Relaxed structures from a DFT study of gaseous GaOF; name: fluorooxogallium

They can include metastable forms and fragments. An ion may have rearranged or come apart. Learned potentials proposed many of the starting structures.

The neutral form of GaOF (1 F, 1 Ga and 1 O atoms, singlet), relaxed in ωB97X-D3(BJ):
3
pbc="F F F"
Ga 0.023 -0.002 0.008
O 1.552 -0.18 0.574
F -1.575 0.181 -0.582

The cation of GaOF (1 F, 1 Ga and 1 O atoms, charge +1, doublet), relaxed in ωB97X-D3(BJ):
3
pbc="F F F"
Ga -0.025 0.004 -0.01
O 1.593 -0.219 0.617
F -1.568 0.215 -0.607

The anion of GaOF (1 F, 1 Ga and 1 O atoms, charge -1, doublet), relaxed in ωB97X-D3(BJ):
3
pbc="F F F"
Ga 0.112 0.534 0.015
O 1.42 -0.449 0.559
F -1.532 -0.085 -0.575
